Relaxed point defects in AsS2BrZn4 (I-4)

Each is one defect in a periodic cell, named by the atoms that it adds and removes. Nearby atoms may have rearranged, and its site needn't be the most stable one. Unless it was free, the lattice is the bulk crystal's, which may come from another functional.

S in place of one Br atom (As6Br5S13Zn24, charge -1), relaxed in r2SCAN:
48
Lattice="2.809 -8.4269 -5.5607 2.809 8.4269 -5.5607 8.4269 -2.809 5.5607" pbc="T T T"
S 5.65 -2.834 -8.349
Zn 4.405 -4.061 -6.807
Zn 6.826 -1.564 -6.764
Zn 4.362 1.544 -6.805
S 5.644 -5.629 -5.58
As 2.814 -2.817 -5.567
As 8.439 -2.829 -5.586
S 11.238 -0.016 -5.557
As 2.813 8.411 -5.565
S 5.624 0.03 -5.532
As 2.825 2.836 -5.548
As 8.406 2.771 -5.54
S 5.614 5.594 -5.544
Zn 4.079 -6.859 -4.34
Zn 7.177 -4.376 -4.321
Zn 12.816 -4.435 -4.35
Zn 4.046 -1.214 -4.332
Zn 9.625 -1.221 -4.336
Zn 7.007 1.434 -4.123
Zn 4.231 4.186 -4.143
Br 5.61 -8.418 -2.787
S 2.822 -5.631 -2.786
S 8.425 -5.635 -2.771
Br 5.615 -2.801 -2.788
Br 11.231 -2.81 -2.799
S 2.85 0.023 -2.765
S 8.423 0.029 -2.779
S 5.616 2.818 -2.79
S 8.393 5.59 -2.781
Zn 4.256 1.427 -1.431
Zn 6.98 4.198 -1.432
Zn 9.673 -4.371 -1.256
Zn 9.637 -10.038 -1.244
Zn 7.171 -6.887 -1.237
Zn 4.06 -4.371 -1.234
Zn 1.618 -1.24 -1.23
Zn 7.198 -1.217 -1.23
Zn 9.663 1.262 -1.223
S 8.436 -2.805 0
As 5.59 0.017 -0.02
S 8.393 2.821 -0.019
Zn 9.986 -7.19 1.247
Zn 6.832 -4.033 1.213
Zn 4.369 -1.576 1.224
Zn 10.019 -1.572 1.239
Zn 6.876 1.551 1.241
Br 8.441 -5.594 2.761
Br 8.412 -0.009 2.786

S in place of one As atom (As5Br6S13Zn24, charge +1), relaxed in r2SCAN:
48
Lattice="2.809 -8.4269 -5.5607 2.809 8.4269 -5.5607 8.4269 -2.809 5.5607" pbc="T T T"
S 5.633 -2.764 -8.366
S 5.603 2.769 -8.363
Zn 4.373 -4.026 -6.826
Zn 6.842 -1.539 -6.776
Zn 4.364 1.538 -6.799
S 5.578 -5.636 -5.588
As 8.4 -2.828 -5.567
S 14.036 -2.809 -5.556
S 11.252 -0.035 -5.558
As 2.81 2.808 -5.556
As 8.422 2.8 -5.565
S 5.594 0.004 -5.529
Zn 4.072 -6.859 -4.308
Zn 7.145 -4.394 -4.315
Zn 12.768 -4.36 -4.295
Zn 9.65 -1.256 -4.324
Zn 4.033 -1.239 -4.282
Zn 7.173 1.237 -4.313
Zn 4.067 4.371 -4.306
Br 5.555 -8.424 -2.848
S 8.422 -5.625 -2.786
Br 5.598 -2.805 -2.789
Br 11.282 -2.809 -2.845
S 8.438 -0.003 -2.783
Br 5.61 2.817 -2.785
S 8.469 5.596 -2.754
S 2.766 0.009 -2.738
Zn 9.683 -9.964 -1.273
Zn 7.187 -6.878 -1.253
Zn 4.058 -4.368 -1.274
Zn 9.653 -4.377 -1.252
Zn 7.186 -1.252 -1.257
Zn 7.16 4.357 -1.256
Zn 1.56 -1.276 -1.244
Zn 4.065 1.25 -1.246
Zn 9.672 1.239 -1.248
As 11.228 -5.606 -0.002
S 2.803 -2.788 0.013
S 8.434 -2.804 -0.015
As 5.641 0.015 0.002
S 8.462 2.84 -0.012
Zn 9.991 -7.184 1.237
Zn 6.881 -4.049 1.219
Zn 9.982 -1.569 1.238
Zn 6.88 1.601 1.239
Zn 4.411 -1.563 1.251
Br 8.439 -5.556 2.829
Br 8.419 -0.036 2.819

S in place of one Zn atom (As6Br6S13Zn23, charge +2), loosely relaxed in r2SCAN:
48
Lattice="2.809 -8.4269 -5.5607 2.809 8.4269 -5.5607 8.4269 -2.809 5.5607" pbc="T T T"
S 5.652 -2.808 -8.36
S 5.443 2.746 -8.45
Br 8.624 -0.334 -8.177
Zn 4.296 -4.018 -6.888
Zn 6.887 -1.638 -6.765
Zn 4.346 1.37 -6.766
S 5.555 -5.568 -5.579
As 2.89 2.849 -5.622
As 2.793 -8.262 -5.53
As 8.407 -2.935 -5.522
S 5.643 -0.07 -5.537
S 11.163 -0.023 -5.544
Zn 4.058 -1.269 -4.277
Zn 9.605 -1.287 -4.297
Zn 7.174 1.24 -4.318
Zn 4.128 4.393 -4.316
S 3.938 -6.799 -4.227
Zn 7.127 -4.433 -4.207
Zn 12.771 -4.33 -4.194
S 8.416 -5.678 -2.754
Br 5.592 -2.815 -2.794
Br 11.236 -2.834 -2.78
S 8.448 0.027 -2.781
S 2.833 0.067 -2.796
Br 5.629 2.831 -2.797
Zn 9.624 -9.832 -1.338
Zn 7.094 -6.969 -1.313
Zn 4.069 -4.357 -1.272
Zn 7.188 -1.211 -1.273
Zn 4.109 1.266 -1.275
Zn 9.712 1.288 -1.281
Zn 7.222 4.361 -1.254
Zn 9.594 -4.396 -1.226
Zn 1.7 -1.145 -1.2
As 5.604 -5.639 -0.039
As 11.213 -5.601 0.002
S 2.842 -2.782 -0.027
S 8.425 -2.776 -0.034
As 5.642 0.025 0.013
S 8.521 2.857 0.01
Zn 9.836 -7.11 1.148
Zn 6.896 -4.061 1.197
Zn 10.018 -1.573 1.156
Zn 6.897 1.63 1.217
Zn 4.443 -1.583 1.275
Br 8.465 -0.015 2.737
Br 8.468 -5.488 2.837
S 5.712 -2.85 2.796

S in place of one Zn atom (As6Br6S13Zn23, charge +1, atomic moments summing to 0.7 μB), loosely relaxed in r2SCAN:
48
Lattice="2.809 -8.4269 -5.5607 2.809 8.4269 -5.5607 8.4269 -2.809 5.5607" pbc="T T T"
S 5.652 -2.761 -8.356
S 5.29 2.737 -8.354
Br 8.63 -0.262 -8.267
Zn 4.419 -4.041 -6.826
Zn 6.93 -1.571 -6.808
Zn 4.283 1.377 -6.65
S 5.754 -5.561 -5.739
As 2.824 -2.832 -5.568
S 11.179 0.028 -5.574
As 8.454 -2.852 -5.54
As 13.959 -2.653 -5.478
S 5.64 -0.074 -5.511
As 2.812 2.836 -5.538
Zn 7.199 -4.447 -4.334
Zn 4.053 -1.301 -4.262
Zn 9.661 -1.24 -4.312
Zn 7.186 1.237 -4.322
Zn 4.086 4.404 -4.304
Zn 12.737 -4.333 -4.201
S 3.739 -6.741 -4.131
S 8.446 -5.67 -2.797
Br 5.598 -2.869 -2.812
S 2.827 0.023 -2.774
S 8.458 0.013 -2.784
Br 5.688 2.85 -2.84
Br 11.209 -2.821 -2.744
Zn 7.105 -6.932 -1.363
Zn 9.626 -9.842 -1.328
Zn 4.009 -4.379 -1.289
Zn 7.224 -1.272 -1.273
Zn 4.162 1.271 -1.32
Zn 9.704 1.28 -1.278
Zn 7.23 4.38 -1.254
Zn 9.651 -4.424 -1.246
Zn 1.68 -1.086 -1.109
As 5.585 -5.65 -0.079
S 2.818 -2.79 -0.018
S 8.448 -2.833 -0.025
As 5.661 -0.025 -0.034
S 8.498 2.841 0.007
Zn 9.84 -7.082 1.177
Zn 6.875 -4.093 1.18
Zn 9.973 -1.584 1.236
Zn 6.898 1.569 1.202
Zn 4.445 -1.593 1.263
Br 8.438 -5.483 2.846
S 5.72 -2.851 2.78
Br 8.454 -0.011 2.769

As in place of one Br atom (As7Br5S12Zn24, charge -2), relaxed in r2SCAN:
48
Lattice="2.809 -8.4269 -5.5607 2.809 8.4269 -5.5607 8.4269 -2.809 5.5607" pbc="T T T"
As 5.624 -0.014 -11.098
S 5.629 -2.831 -8.332
S 5.612 2.805 -8.319
Zn 4.418 -4.071 -6.785
Zn 6.834 -1.599 -6.765
Zn 4.347 1.558 -6.756
As 2.811 -2.819 -5.562
As 8.479 -2.814 -5.588
S 5.631 0.006 -5.57
As 8.422 2.757 -5.558
As 2.804 2.87 -5.55
S 5.597 5.616 -5.576
S 5.619 -5.64 -5.534
Zn 7.192 -4.365 -4.364
Zn 4.067 -6.854 -4.297
Zn 12.818 -4.427 -4.304
Zn 4.051 -1.2 -4.341
Zn 9.624 -1.198 -4.331
Zn 6.987 1.438 -4.124
Zn 4.241 4.19 -4.128
Br 5.625 -8.429 -2.79
S 8.449 -5.625 -2.803
Br 5.615 -2.796 -2.803
Br 11.228 -2.795 -2.786
S 2.818 0.005 -2.782
S 8.417 0.009 -2.786
As 5.606 2.812 -2.79
S 8.437 5.594 -2.765
Zn 4.245 1.43 -1.449
Zn 6.995 4.17 -1.44
Zn 7.19 -6.853 -1.27
Zn 9.676 -4.371 -1.263
Zn 9.672 -10.023 -1.25
Zn 4.064 -4.361 -1.211
Zn 1.603 -1.229 -1.245
Zn 7.181 -1.209 -1.229
Zn 9.613 1.238 -1.22
S 8.437 -8.43 -0.013
S 8.432 -2.81 -0.015
As 5.553 -0.009 -0.007
S 8.426 2.829 0.023
Zn 6.828 -4.041 1.206
Zn 4.384 -1.631 1.227
Zn 10.034 -1.573 1.212
Zn 6.871 1.542 1.192
Zn 9.982 -7.188 1.257
Br 8.425 -5.605 2.764
Br 8.429 0.001 2.783

As in place of one Br atom (As7Br5S12Zn24, charge -1, atomic moments summing to 0.6 μB), relaxed in r2SCAN:
48
Lattice="2.809 -8.4269 -5.5607 2.809 8.4269 -5.5607 8.4269 -2.809 5.5607" pbc="T T T"
As 5.62 0 -11.118
S 5.597 -2.801 -8.328
S 5.619 2.799 -8.325
Zn 4.37 -4.076 -6.808
Zn 6.851 -1.608 -6.76
Zn 4.386 1.532 -6.769
S 5.614 -5.629 -5.568
As 8.481 -2.845 -5.583
S 5.655 -0.013 -5.546
As 2.845 2.837 -5.53
As 8.397 2.769 -5.538
S 5.593 5.613 -5.539
Zn 4.068 -6.853 -4.31
Zn 7.18 -4.38 -4.342
Zn 12.797 -4.387 -4.321
Zn 4.06 -1.224 -4.341
Zn 9.676 -1.248 -4.326
Zn 7.058 1.342 -4.095
Zn 4.178 4.25 -4.079
Br 5.625 -8.422 -2.792
S 8.423 -5.634 -2.778
Br 5.62 -2.812 -2.789
Br 11.238 -2.808 -2.765
S 2.796 -0.034 -2.779
S 8.482 -0.021 -2.765
As 5.646 2.784 -2.791
Zn 4.143 1.4 -1.473
Zn 7.057 4.237 -1.476
Zn 9.672 -9.994 -1.255
Zn 9.665 -4.375 -1.257
Zn 7.172 -6.889 -1.242
Zn 4.041 -4.357 -1.217
Zn 1.559 -1.273 -1.243
Zn 7.194 -1.22 -1.24
Zn 9.67 1.263 -1.215
As 5.59 0.054 -0.055
S 8.436 -8.433 0.001
As 11.226 -5.63 0.002
S 8.424 -2.806 -0.007
S 8.433 2.841 -0.013
Zn 6.823 -4.03 1.213
Zn 4.359 -1.552 1.193
Zn 10.017 -1.578 1.223
Zn 6.882 1.592 1.206
Zn 9.982 -7.191 1.261
Br 8.409 -5.611 2.757
S 5.625 -2.761 2.755
Br 8.409 0.006 2.752

As in place of one S atom (As7Br6S11Zn24, charge -1), relaxed in r2SCAN:
48
Lattice="2.809 -8.4269 -5.5607 2.809 8.4269 -5.5607 8.4269 -2.809 5.5607" pbc="T T T"
S 5.614 -2.792 -8.338
Br 8.441 -0.03 -8.344
As 5.622 2.805 -8.334
Zn 4.368 -4.044 -6.805
Zn 6.846 -1.546 -6.793
Zn 4.39 1.547 -6.792
S 5.644 -5.615 -5.618
As 8.423 -2.809 -5.569
S 5.615 -0.025 -5.502
As 2.796 2.779 -5.515
S 5.624 5.644 -5.498
Zn 4.066 -6.836 -4.33
Zn 7.167 -4.379 -4.332
Zn 12.804 -4.358 -4.332
Zn 4.055 -1.286 -4.312
Zn 9.689 -1.231 -4.335
Zn 7.194 1.239 -4.319
Zn 4.047 4.386 -4.314
S 8.41 -5.619 -2.791
Br 5.667 -2.782 -2.781
Br 11.19 -2.818 -2.824
S 2.817 -0.036 -2.773
S 8.451 -0.007 -2.772
Br 5.629 2.812 -2.788
Br 11.204 2.829 -2.77
S 8.435 5.617 -2.768
Zn 7.142 -6.869 -1.269
Zn 9.68 -4.339 -1.296
Zn 1.561 -1.299 -1.25
Zn 7.187 -1.262 -1.252
Zn 4.059 1.245 -1.268
Zn 7.183 4.361 -1.25
Zn 9.669 -9.985 -1.235
Zn 4.03 -4.361 -1.221
Zn 9.695 1.236 -1.232
S 8.397 -8.417 -0.054
As 5.631 -5.599 0.024
As 11.2 -5.611 -0.029
S 8.428 -2.816 0.008
As 0.022 -0.006 -0.028
As 5.619 -0.003 -0.003
S 8.429 2.807 -0.002
Zn 9.98 -7.215 1.234
Zn 6.858 1.58 1.238
Zn 6.887 -4.062 1.282
Zn 9.968 -1.583 1.281
Zn 4.364 -1.541 1.287
Br 8.397 0.017 2.777

As in place of one Zn atom (As7Br6S12Zn23, charge +1), loosely relaxed in r2SCAN:
48
Lattice="2.809 -8.4269 -5.5607 2.809 8.4269 -5.5607 8.4269 -2.809 5.5607" pbc="T T T"
S 5.632 -2.796 -8.359
Br 8.709 -0.443 -8.103
Zn 4.253 -3.991 -6.921
Zn 4.347 1.501 -6.802
Zn 6.841 -1.664 -6.724
S 5.504 -5.562 -5.629
S 5.625 -0.016 -5.577
As 2.824 2.831 -5.592
As 2.852 -8.288 -5.533
As 8.401 -2.921 -5.495
S 11.203 -0.025 -5.522
Zn 12.816 -4.302 -4.268
Zn 9.615 -1.275 -4.306
Zn 4.057 -1.232 -4.319
Zn 7.171 1.24 -4.325
Zn 4.073 4.379 -4.319
Zn 7.124 -4.436 -4.245
As 4.219 -6.864 -4.101
S 2.684 -5.561 -2.851
S 8.398 -5.68 -2.764
Br 5.58 -2.804 -2.804
Br 11.241 -2.799 -2.803
S 2.806 0.026 -2.798
S 8.434 0.026 -2.784
Br 5.606 2.822 -2.793
Zn 9.663 -9.881 -1.289
Zn 7.145 -6.957 -1.266
Zn 4.049 -4.361 -1.276
Zn 9.604 -4.352 -1.275
Zn 7.174 -1.21 -1.27
Zn 4.067 1.258 -1.288
Zn 9.689 1.287 -1.274
Zn 7.194 4.373 -1.251
Zn 1.655 -1.196 -1.197
As 5.602 -5.643 -0.046
As 11.194 -5.563 -0.025
S 2.833 -2.808 0
S 8.403 -2.783 -0.035
As 5.61 0.025 0
S 8.491 2.859 0.008
Zn 9.887 -7.102 1.164
Zn 6.9 -4.093 1.206
Zn 4.474 -1.639 1.248
Zn 9.998 -1.575 1.179
Zn 6.884 1.621 1.21
Br 8.418 0.007 2.732
Br 8.461 -5.526 2.819
S 5.728 -2.871 2.805

Zn in place of one Br atom (As6Br5S12Zn25, charge +1), relaxed in r2SCAN:
48
Lattice="2.809 -8.4269 -5.5607 2.809 8.4269 -5.5607 8.4269 -2.809 5.5607" pbc="T T T"
S 5.619 -2.809 -8.339
S 5.613 2.804 -8.343
Zn 4.366 -4.065 -6.812
Zn 6.878 -1.55 -6.838
Zn 4.396 1.541 -6.816
S 5.607 -5.617 -5.557
As 8.399 -2.857 -5.581
As 2.809 -2.812 -5.559
S 5.632 -0.016 -5.554
S 11.223 -0.002 -5.555
As 2.831 2.777 -5.548
As 8.398 2.833 -5.541
Zn 7.258 1.148 -4.374
Zn 3.986 4.464 -4.392
Zn 4.048 -6.862 -4.308
Zn 7.169 -4.413 -4.29
Zn 12.79 -4.366 -4.318
Zn 4.065 -1.257 -4.306
Zn 9.701 -1.294 -4.333
Br 5.619 -8.416 -2.79
S 8.421 -5.629 -2.753
Br 5.62 -2.809 -2.781
Br 11.232 -2.818 -2.788
S 2.802 -0.019 -2.779
S 8.453 -0.033 -2.778
Zn 5.633 2.786 -2.78
Br 11.218 2.808 -2.786
Zn 9.689 -9.936 -1.265
Zn 4.03 -4.365 -1.262
Zn 1.539 -1.266 -1.25
Zn 7.18 -1.281 -1.26
Zn 9.696 1.244 -1.255
Zn 7.163 -6.884 -1.228
Zn 9.666 -4.367 -1.233
Zn 3.947 1.18 -1.177
Zn 7.296 4.452 -1.192
As 11.223 -11.228 -0.01
S 2.815 -2.799 0.003
S 8.42 -2.808 0.009
As 5.648 0.04 -0.035
S 8.438 2.798 -0.013
Zn 9.981 -7.189 1.239
Zn 4.364 -1.52 1.222
Zn 6.877 -4.044 1.262
Zn 9.969 -1.572 1.256
Zn 6.87 1.595 1.261
S 5.629 -2.763 2.761
Br 8.433 0.023 2.752

Zn in place of one Br atom (As6Br5S12Zn25, charge +3), relaxed in r2SCAN:
48
Lattice="2.809 -8.4269 -5.5607 2.809 8.4269 -5.5607 8.4269 -2.809 5.5607" pbc="T T T"
S 5.627 -2.787 -8.336
Zn 7.091 -1.65 -7
Zn 4.352 1.561 -7.011
Zn 4.37 -4.033 -6.797
As 2.839 -8.359 -5.57
As 2.821 2.826 -5.574
S 5.612 -5.54 -5.509
As 8.427 -2.813 -5.489
As 8.441 2.834 -5.488
S 5.625 0.022 -5.427
Zn 3.955 4.618 -4.468
Zn 7.454 1.055 -4.386
Zn 4.081 -6.818 -4.296
Zn 12.843 -4.287 -4.29
Zn 9.771 -1.255 -4.308
Zn 4.095 1.306 -4.297
Zn 7.19 -4.384 -4.242
Zn 4.127 -1.494 -4.196
Br 5.636 -8.377 -2.77
S 2.847 -5.58 -2.778
Br 11.274 -2.8 -2.764
S 2.819 0.081 -2.78
S 8.444 -5.591 -2.725
Br 5.639 -2.825 -2.699
S 8.545 -0.059 -2.704
Br 11.258 2.814 -2.744
Zn 9.707 -9.918 -1.263
Zn 9.621 1.433 -1.335
Zn 7.22 -6.835 -1.183
Zn 4.052 -4.408 -1.19
Zn 9.655 -4.326 -1.203
Zn 1.515 -1.32 -1.159
Zn 7.171 -1.268 -1.247
Zn 7.379 4.564 -1.054
Zn 3.862 1.147 -0.952
S 8.455 -8.414 0.015
As 11.216 -5.608 -0.008
S 2.874 -2.778 0.02
S 8.39 -2.8 0.025
As 5.675 0.066 -0.007
S 8.481 2.852 0.059
Zn 10.006 -7.192 1.232
Zn 6.872 -4.03 1.319
Zn 4.421 -1.486 1.283
Zn 9.754 -1.469 1.277
Zn 6.863 1.646 1.284
S 5.643 -2.758 2.807
Br 8.444 0.07 2.779

Zn in place of one Br atom (As6Br5S12Zn25, charge -1), relaxed in r2SCAN:
48
Lattice="2.809 -8.4269 -5.5607 2.809 8.4269 -5.5607 8.4269 -2.809 5.5607" pbc="T T T"
S 5.547 2.806 -8.286
S 5.607 -2.869 -8.218
Zn 4.238 -3.979 -6.709
Zn 6.88 -1.598 -6.705
Zn 4.493 1.497 -6.637
As 8.549 -3.003 -5.75
S 5.434 -5.575 -5.451
As 2.911 2.807 -5.473
S 5.621 5.615 -5.538
S 5.768 0.012 -5.419
Zn 7.186 -4.413 -4.399
Zn 9.736 -1.396 -4.417
Zn 4.082 -1.178 -4.357
Zn 12.91 -4.459 -4.28
Zn 3.96 -6.884 -4.228
Zn 7.499 1.749 -3.809
Zn 3.742 3.51 -3.362
Br 5.66 -2.796 -2.877
Br 5.631 -8.415 -2.824
S 8.433 -5.637 -2.831
Br 11.298 -2.836 -2.767
S 2.658 -0.074 -2.828
S 8.619 -0.05 -2.829
Br 11.154 2.832 -2.806
Zn 5.738 2.534 -2.296
Zn 7.383 4.21 -1.596
Zn 3.689 1.562 -1.542
Zn 7.123 -1.119 -1.401
Zn 9.717 -9.985 -1.302
Zn 7.197 -6.916 -1.297
Zn 9.637 -4.331 -1.325
Zn 3.986 -4.312 -1.224
Zn 1.567 -1.331 -1.196
Zn 9.783 1.205 -1.2
As 5.527 0.288 -0.32
S 8.363 -2.713 -0.17
As 5.643 -5.591 -0.107
S 8.439 -8.456 -0.038
S 8.556 2.808 -0.007
As 11.226 5.596 0.003
As 11.103 -5.551 0.074
Zn 4.366 -1.419 0.952
Zn 6.827 -3.932 1.068
Zn 9.971 -1.632 1.099
Zn 6.872 1.632 1.121
Zn 9.906 -7.181 1.303
S 5.671 -2.64 2.604
Br 8.375 0.049 2.705

Zn in place of one Br atom (As6Br5S12Zn25, charge -3), relaxed in r2SCAN:
48
Lattice="2.809 -8.4269 -5.5607 2.809 8.4269 -5.5607 8.4269 -2.809 5.5607" pbc="T T T"
S 5.555 2.791 -8.271
S 5.507 -2.824 -8.185
Zn 4.239 -4.06 -6.694
Zn 6.822 -1.639 -6.682
Zn 4.427 1.56 -6.612
As 8.553 -2.873 -5.661
As 8.46 2.7 -5.6
S 5.702 -0.036 -5.496
S 5.467 -5.617 -5.443
As 2.992 2.906 -5.318
Zn 7.178 -4.366 -4.436
Zn 9.751 -1.331 -4.352
Zn 12.809 -4.523 -4.337
Zn 4.063 -1.2 -4.318
Zn 3.967 -6.905 -4.23
Zn 7.305 1.252 -4.032
Zn 4.013 3.741 -3.186
S 8.455 -5.614 -2.858
Br 5.621 -8.417 -2.833
Br 5.643 -2.795 -2.829
S 2.659 -0.084 -2.827
Br 11.167 2.803 -2.783
Br 11.308 -2.839 -2.708
S 8.733 -0.114 -2.706
Zn 5.859 2.367 -2.687
Zn 6.437 4.653 -2.291
Zn 3.829 1.631 -1.671
Zn 9.688 -10.05 -1.29
Zn 7.224 -6.887 -1.331
Zn 9.618 -4.341 -1.288
Zn 7.165 -1.091 -1.306
Zn 4.052 -4.387 -1.173
Zn 1.584 -1.318 -1.212
Zn 9.78 1.215 -1.05
As 5.502 0.264 -0.287
S 8.361 -2.753 -0.079
S 8.463 2.813 -0.053
S 8.466 -8.455 -0.04
S 2.864 -2.795 -0.048
As 11.214 5.554 0.025
As 11.112 -5.58 0.077
Zn 4.441 -1.44 0.939
Zn 6.788 -4.029 1.14
Zn 10.016 -1.591 1.117
Zn 6.883 1.626 1.076
Zn 9.915 -7.187 1.324
S 5.642 -2.634 2.597
Br 8.396 0.008 2.761

Zn in place of one Br atom (As6Br5S12Zn25, charge +2, atomic moments summing to 0.5 μB), relaxed in r2SCAN:
48
Lattice="2.809 -8.4269 -5.5607 2.809 8.4269 -5.5607 8.4269 -2.809 5.5607" pbc="T T T"
S 5.631 -2.797 -8.325
Zn 6.958 -1.572 -6.86
Zn 4.418 1.485 -6.918
Zn 4.373 -4.068 -6.808
As 2.814 -8.387 -5.572
S 5.628 -5.595 -5.556
As 2.863 2.747 -5.557
As 8.428 -2.829 -5.525
S 5.623 -0.01 -5.487
S 11.234 0.008 -5.545
As 8.385 2.835 -5.488
Zn 3.981 4.559 -4.42
Zn 4.075 -6.84 -4.317
Zn 7.185 -4.402 -4.282
Zn 12.828 -4.317 -4.284
Zn 4.065 -1.366 -4.286
Zn 9.728 -1.258 -4.301
Zn 7.3 1.155 -4.279
Zn 4.52 1.803 -3.868
Br 5.61 -8.397 -2.769
S 2.831 -5.613 -2.778
Br 5.623 -2.811 -2.758
Br 11.255 -2.805 -2.759
S 2.829 0.023 -2.808
S 8.407 -5.623 -2.73
S 8.516 -0.035 -2.707
Br 11.239 2.803 -2.748
Zn 9.693 -9.924 -1.258
Zn 9.682 1.367 -1.266
Zn 7.154 -6.864 -1.183
Zn 4.047 -4.369 -1.242
Zn 9.651 -4.362 -1.223
Zn 1.546 -1.259 -1.217
Zn 7.175 -1.271 -1.242
Zn 4.007 1.242 -1.161
Zn 7.371 4.536 -1.095
As 11.214 -5.644 -0.015
S 2.834 -2.777 -0.001
S 8.404 -2.812 0.016
As 5.656 0.053 -0.019
S 8.469 2.834 0.049
Zn 9.986 -7.204 1.248
Zn 6.861 -4.034 1.29
Zn 9.873 -1.557 1.271
Zn 4.363 -1.487 1.26
Zn 6.858 1.622 1.28
S 5.634 -2.748 2.78
Br 8.442 0.029 2.754

Zn in place of one Br atom (As6Br5S12Zn25, charge -2, atomic moments summing to 0.5 μB), relaxed in r2SCAN:
48
Lattice="2.809 -8.4269 -5.5607 2.809 8.4269 -5.5607 8.4269 -2.809 5.5607" pbc="T T T"
S 5.556 2.815 -8.28
S 5.62 -2.883 -8.229
Zn 4.259 -4.002 -6.719
Zn 6.896 -1.638 -6.733
Zn 4.402 1.525 -6.69
As 8.567 -2.881 -5.641
S 5.702 -0.032 -5.542
As 2.877 2.847 -5.475
As 2.822 8.411 -5.543
S 5.476 -5.558 -5.436
Zn 7.209 -4.368 -4.396
Zn 9.727 -1.284 -4.359
Zn 12.921 -4.469 -4.282
Zn 4.068 -1.178 -4.323
Zn 3.986 -6.862 -4.23
Zn 7.183 1.362 -4.13
Zn 3.742 3.458 -3.323
Br 5.635 -8.41 -2.833
S 8.457 -5.616 -2.831
Br 5.651 -2.758 -2.844
Br 11.305 -2.827 -2.759
S 2.678 -0.06 -2.809
S 8.608 -0.023 -2.793
Br 11.179 2.831 -2.791
Zn 5.875 2.514 -2.522
Zn 3.819 1.627 -1.576
Zn 7.191 4.255 -1.585
Zn 9.729 -9.99 -1.294
Zn 7.21 -6.893 -1.314
Zn 9.628 -4.316 -1.297
Zn 7.155 -1.107 -1.346
Zn 4.036 -4.342 -1.2
Zn 1.605 -1.323 -1.177
Zn 9.72 1.257 -1.177
As 5.529 0.277 -0.288
As 5.635 -5.672 -0.065
S 8.336 -2.751 -0.104
S 8.468 -8.432 -0.035
S 2.851 -2.816 0.02
S 8.531 2.871 0.006
As 11.127 -5.547 0.061
Zn 4.417 -1.44 0.983
Zn 6.789 -4.013 1.144
Zn 9.978 -1.63 1.105
Zn 6.879 1.656 1.099
Zn 9.938 -7.168 1.301
S 5.673 -2.645 2.645
Br 8.399 0.052 2.715

Zn in place of one S atom (As6Br6S11Zn25, charge +2), relaxed in r2SCAN:
48
Lattice="2.809 -8.4269 -5.5607 2.809 8.4269 -5.5607 8.4269 -2.809 5.5607" pbc="T T T"
S 5.593 -2.899 -8.466
Zn 6.967 -1.628 -7.103
Zn 4.401 1.539 -6.995
Zn 4.431 -4.162 -6.886
Zn 4.655 -0.828 -6.267
S 5.638 -5.615 -5.561
As 8.357 -2.73 -5.572
As 2.896 2.674 -5.566
S 5.604 5.64 -5.551
As 13.988 -2.778 -5.526
Zn 12.744 -4.402 -4.385
Zn 9.647 -1.117 -4.422
Zn 4.114 4.304 -4.392
Zn 4.065 -6.841 -4.347
Zn 7.185 -4.368 -4.336
Zn 7.497 1.614 -3.896
Zn 3.719 -1.637 -3.815
S 2.824 -5.552 -2.852
Br 11.099 -2.815 -2.941
Br 5.612 -8.397 -2.833
S 8.43 -5.598 -2.797
S 8.418 5.598 -2.769
Br 5.611 -2.806 -2.748
S 2.749 0.013 -2.679
S 8.484 -0.028 -2.723
Br 5.612 2.806 -2.742
Zn 9.679 -9.973 -1.293
Zn 7.184 -6.859 -1.291
Zn 9.629 -4.29 -1.31
Zn 3.964 -4.359 -1.217
Zn 1.477 -1.256 -1.169
Zn 7.214 -1.229 -1.176
Zn 4.07 1.22 -1.178
Zn 9.765 1.208 -1.195
Zn 7.165 4.408 -1.209
S 8.452 -8.368 -0.064
As 5.596 -5.604 -0.074
As 11.302 -5.565 -0.133
S 8.42 2.778 -0.06
S 8.431 -2.823 0.021
As 5.633 -0.014 0.046
Zn 9.954 -7.13 1.214
Zn 6.829 -4.033 1.221
Zn 6.883 1.582 1.247
Zn 4.379 -1.589 1.262
Zn 9.979 -1.605 1.258
Br 8.445 -5.619 2.739
Br 8.454 0.011 2.755

Zn in place of one S atom (As6Br6S11Zn25, charge +4), relaxed in r2SCAN:
48
Lattice="2.809 -8.4269 -5.5607 2.809 8.4269 -5.5607 8.4269 -2.809 5.5607" pbc="T T T"
S 5.549 -2.832 -8.345
Zn 3.876 -1.655 -7.284
Zn 7.299 -1.899 -7.206
Zn 4.075 2.074 -7.19
Zn 4.383 -4.363 -6.773
As 2.834 -8.34 -5.599
As 2.853 -2.852 -5.562
S 5.691 -5.664 -5.476
As 8.449 -2.797 -5.443
As 2.791 2.786 -5.436
Zn 12.934 -4.465 -4.629
Zn 9.515 -0.958 -4.485
Zn 4.264 4.281 -4.439
Zn 4.07 -6.854 -4.294
Zn 7.173 -4.374 -4.251
Zn 7.472 1.696 -3.857
Zn 3.835 -1.621 -3.825
S 2.874 -5.434 -2.874
Br 11.3 -2.638 -2.868
Br 5.582 -8.412 -2.801
S 8.451 -5.617 -2.753
S 8.422 5.608 -2.756
Br 5.684 -2.785 -2.729
S 2.871 0.034 -2.708
S 8.473 0.037 -2.708
Br 5.606 2.892 -2.691
Zn 9.668 -9.975 -1.294
Zn 7.142 -6.867 -1.301
Zn 4.028 -4.265 -1.201
Zn 1.571 -1.201 -1.222
Zn 7.23 -1.218 -1.182
Zn 4.137 1.229 -1.153
Zn 9.716 1.272 -1.175
Zn 7.249 4.437 -1.152
Zn 9.453 -4.447 -1.084
S 8.416 -8.38 -0.084
As 5.588 -5.597 -0.07
S 2.832 -2.721 0.025
S 8.422 2.796 0.007
S 8.424 -2.803 0.069
As 5.69 0.004 0.066
Zn 6.81 -4.032 1.239
Zn 9.792 -7.188 1.282
Zn 9.993 -1.661 1.306
Zn 4.435 -1.55 1.274
Zn 6.911 1.566 1.305
Br 8.459 -5.604 2.767
Br 8.478 -0.001 2.782
